Relaxed surfaces of ThLi2Te3 (Fddd)

Miller indices refer to the conventional cell with roughly a = 8.7 Å, b = 12.3 Å, c = 26.1 Å. A slab's termination, or an adsorbate's site, needn't be the most stable one. Unless it was free, the lattice is the bulk crystal's, which may come from another functional.

A (010) slab (16 Li, 24 Te and 8 Th atoms), relaxed in r2SCAN with the first 24 atoms held:
48
Lattice="8.6965 0 0 -4.3482 13.316 0 0 0 24.9791" pbc="T T F"
Te 3.231 1.1 10.921
Te 7.64 1.1 10.948
Li 5.435 3.186 10.934
Li 1.087 3.472 10.934
Te -1.117 5.558 10.948
Te 3.292 5.558 10.921
Li 5.435 7.675 10.934
Th 1.087 7.783 10.934
Te -1.132 9.987 10.934
Te 3.306 9.987 10.934
Th 1.087 12.191 10.934
Li -3.261 12.299 10.934
Li 7.609 1.017 14.045
Th 3.261 1.125 14.045
Te 1.042 3.329 14.045
Te 5.48 3.329 14.045
Th 3.261 5.533 14.045
Li -1.087 5.641 14.045
Te 5.466 7.758 14.031
Li 3.261 9.844 14.045
Li -1.087 10.13 14.045
Te -3.292 12.216 14.031
Te 1.057 7.758 14.059
Te 1.117 12.216 14.059
Te 5.476 3.186 7.684
Te 1.046 3.472 7.684
Te 5.267 7.717 7.734
Te -3.093 12.257 7.734
Te 0.94 7.742 7.825
Te 1.234 12.232 7.825
Th 7.824 1.066 7.931
Th -1.302 5.592 7.931
Li 3.395 0.888 8.029
Li 3.127 5.77 8.029
Li -1.442 9.739 8.085
Li 3.616 10.235 8.085
Li 0.732 3.081 16.894
Li 5.79 3.577 16.894
Li 1.221 7.546 16.95
Li 0.953 12.428 16.95
Th 5.65 7.724 17.048
Th -3.476 12.25 17.048
Te 3.114 1.084 17.154
Te 7.441 1.059 17.245
Te -0.919 5.599 17.245
Te 3.409 5.574 17.154
Te 3.302 9.844 17.295
Te -1.128 10.13 17.295

A (103) slab (32 Li, 48 Te and 16 Th atoms), relaxed in r2SCAN with the first 48 atoms held:
96
Lattice="12.442 0 0 0 18.6408 0 0 0 25.1388" pbc="T T F"
Li 1.555 4.942 10.916
Li 4.666 14.262 10.916
Te 1.541 1.909 11.032
Th 4.666 1.948 11.027
Li 10.887 1.871 10.952
Te 7.79 1.952 10.988
Te 10.887 5.013 11.048
Te 4.666 5.075 10.985
Te 1.569 8.136 11.045
Th 10.887 8.14 11.006
Te 7.762 8.179 11.001
Te 4.68 11.229 11.032
Li 7.776 11.191 10.952
Th 1.555 11.268 11.027
Te 10.873 11.272 10.988
Te 7.776 14.333 11.048
Te 1.555 14.395 10.985
Te 4.652 17.456 11.045
Th 7.776 17.46 11.006
Te 10.901 17.499 11.001
Li 7.776 5.146 11.117
Li 4.666 8.217 11.081
Li 10.887 14.466 11.117
Li 1.555 17.537 11.081
Li 7.776 1.899 14.022
Li 10.887 11.219 14.022
Te 10.887 2.032 14.091
Te 1.541 5.136 14.107
Th 4.666 5.097 14.112
Li 1.555 8.149 14.058
Te 4.652 8.229 14.094
Th 7.776 8.225 14.133
Te 10.901 8.187 14.138
Te 7.776 11.353 14.091
Th 1.555 14.417 14.112
Te 4.68 14.456 14.107
Te 1.569 17.55 14.094
Li 4.666 17.469 14.058
Te 7.762 17.507 14.138
Th 10.887 17.546 14.133
Te 4.666 1.97 14.154
Li 1.555 2.103 14.223
Te 7.79 5.093 14.151
Li 10.887 5.174 14.187
Te 1.555 11.29 14.154
Li 4.666 11.424 14.223
Te 10.873 14.414 14.151
Li 7.776 14.494 14.187
Te 1.403 4.843 7.644
Te 4.819 14.164 7.644
Te 10.823 1.846 7.833
Te 7.748 4.958 7.777
Te 7.84 11.166 7.833
Te 10.915 14.279 7.777
Te 4.59 1.936 7.905
Te 4.659 8.057 7.859
Te 10.905 8.057 7.901
Te 1.631 11.257 7.905
Te 1.562 17.378 7.859
Te 7.758 17.378 7.901
Th 1.479 1.743 8.006
Th 10.75 4.963 8.016
Th 4.742 11.064 8.006
Th 7.913 14.283 8.016
Li 7.795 2.13 8.145
Li 4.88 5.146 8.085
Li 7.616 7.811 8.124
Li 10.868 11.451 8.145
Li 1.341 14.466 8.085
Li 11.047 17.132 8.124
Li 1.752 8.265 8.186
Li 4.469 17.585 8.186
Li 7.795 4.914 16.994
Li 4.469 8.1 16.953
Li 11.047 8.554 17.015
Li 10.868 14.235 16.994
Li 1.752 17.421 16.953
Li 7.616 17.874 17.015
Li 4.88 1.899 17.054
Th 10.75 2.082 17.122
Th 1.479 5.302 17.133
Li 1.341 11.219 17.054
Th 7.913 11.402 17.122
Th 4.742 14.622 17.133
Te 4.59 5.108 17.234
Te 7.758 8.308 17.238
Te 1.631 14.429 17.234
Te 10.905 17.628 17.238
Te 10.823 5.199 17.305
Te 1.562 8.308 17.28
Te 7.84 14.519 17.305
Te 4.659 17.628 17.28
Te 7.748 2.086 17.362
Te 10.915 11.407 17.362
Te 1.403 2.201 17.495
Te 4.819 11.522 17.495

A (102) slab (24 Li, 36 Te and 12 Th atoms), relaxed in r2SCAN with the first 28 atoms held:
72
Lattice="12.442 0 0 6.221 15.9042 0 0 0 26.6165" pbc="T T F"
Li 10.887 1.703 11.41
Te 1.555 1.799 11.525
Te 7.776 1.848 11.451
Li 4.666 1.943 11.566
Li 7.776 14.603 12.044
Te 10.873 14.689 12.064
Th 13.997 14.693 12.103
Te 17.122 14.656 12.115
Th 10.887 11.621 12.693
Te 14.011 11.625 12.732
Te 7.762 11.658 12.681
Li 4.666 11.711 12.752
Li 13.997 8.467 13.23
Te 4.666 8.611 13.271
Te 10.887 8.562 13.346
Li 7.776 8.706 13.387
Te 7.79 5.548 13.884
Li 10.887 5.462 13.865
Te 13.983 5.515 13.935
Th 4.666 5.552 13.923
Th 7.776 2.48 14.514
Te 10.901 2.517 14.501
Te 4.652 2.484 14.552
Li 1.555 2.57 14.572
Li 10.887 15.23 15.05
Te 7.776 15.374 15.091
Te 13.997 15.325 15.166
Li 17.108 15.47 15.207
Te 13.999 4.032 7.818
Te 11.045 0.883 8.221
Te 4.745 0.984 8.379
Li 11.406 3.57 8.402
Th 1.796 1.07 8.602
Li 7.424 0.745 8.821
Te 7.836 13.866 8.979
Te 14.085 13.921 9.071
Th 17.206 13.826 9.204
Li 10.811 14.201 9.241
Te 10.904 10.974 9.628
Te 4.657 10.869 9.66
Li 7.618 10.815 9.927
Li 14.174 11.004 9.946
Te 7.762 7.932 10.081
Te 13.864 7.947 10.13
Th 10.742 8.007 10.382
Li 4.907 8.064 10.381
Te 10.826 4.876 10.783
Th 14.021 4.942 10.763
Te 4.686 5.017 10.85
Li 7.655 5.323 11.08
Li 13.872 11.856 15.534
Te 10.904 12.157 15.767
Te 17.045 12.297 15.832
Th 7.798 12.23 15.852
Li 11.117 9.109 16.236
Th 4.516 9.167 16.235
Te 7.639 9.225 16.483
Te 13.976 9.242 16.52
Li 7.948 6.169 16.67
Li 13.833 6.359 16.687
Te 4.677 6.199 16.988
Te 10.874 6.304 16.958
Li 4.582 2.97 17.376
Th 10.981 3.347 17.413
Te 7.86 3.253 17.545
Te 1.61 3.305 17.641
Li 7.416 0.525 17.795
Th 1.79 0.197 18.015
Te 4.738 0.284 18.246
Li 17.619 13.602 18.214
Te 11.037 0.386 18.395
Te 7.769 13.139 18.798

A (101) slab (24 Li, 36 Te and 12 Th atoms), relaxed in r2SCAN with the first 32 atoms held:
72
Lattice="12.442 0 0 0 14.0079 0 0 0 28.1051" pbc="T T F"
Te 10.887 0.141 11.943
Li 4.666 6.995 11.941
Te 1.555 7.145 11.943
Li 7.776 13.999 11.941
Te 4.666 0.114 12.028
Li 1.555 0.264 12.03
Te 7.776 7.118 12.028
Li 10.887 7.268 12.03
Li 7.776 4.259 13.335
Te 10.873 4.348 13.332
Li 4.666 11.263 13.335
Te 1.569 11.351 13.332
Te 4.68 4.329 13.39
Th 1.555 4.361 13.368
Te 7.762 11.333 13.39
Th 10.887 11.365 13.368
Th 10.887 1.548 14.737
Te 7.762 1.581 14.715
Th 1.555 8.552 14.737
Te 4.68 8.585 14.715
Te 1.569 1.562 14.773
Li 4.666 1.65 14.77
Te 10.873 8.566 14.773
Li 7.776 8.654 14.77
Li 10.887 5.646 16.075
Te 7.776 5.796 16.077
Li 1.555 12.65 16.075
Te 4.666 12.8 16.077
Te 1.555 5.768 16.162
Li 4.666 5.918 16.164
Te 10.887 12.772 16.162
Li 7.776 12.922 16.164
Te 4.647 1.425 7.83
Te 7.795 8.429 7.83
Li 7.253 1.215 8.47
Li 5.189 8.219 8.47
Te 4.792 5.643 9.072
Te 10.948 5.609 9.117
Te 1.495 12.613 9.117
Te 7.65 12.647 9.072
Th 8.01 5.782 9.343
Th 4.432 12.786 9.343
Li 1.185 5.487 9.675
Li 11.257 12.491 9.675
Th 4.662 2.956 10.516
Th 7.78 9.96 10.516
Te 1.54 2.908 10.609
Te 7.83 2.882 10.577
Te 4.612 9.886 10.577
Te 10.902 9.912 10.609
Li 10.93 3.318 10.708
Li 1.512 10.322 10.708
Li 1.512 2.591 17.397
Li 10.93 9.595 17.397
Te 4.612 3.027 17.529
Te 10.902 3.001 17.496
Te 1.54 10.005 17.496
Te 7.83 10.031 17.529
Th 7.78 2.953 17.589
Th 4.662 9.957 17.589
Li 11.257 0.422 18.431
Li 1.185 7.426 18.431
Th 4.432 0.127 18.762
Th 8.01 7.131 18.762
Te 1.495 0.301 18.988
Te 7.65 0.266 19.033
Te 4.792 7.27 19.033
Te 10.948 7.305 18.988
Li 5.189 4.694 19.635
Li 7.253 11.698 19.635
Te 7.795 4.485 20.275
Te 4.647 11.489 20.275
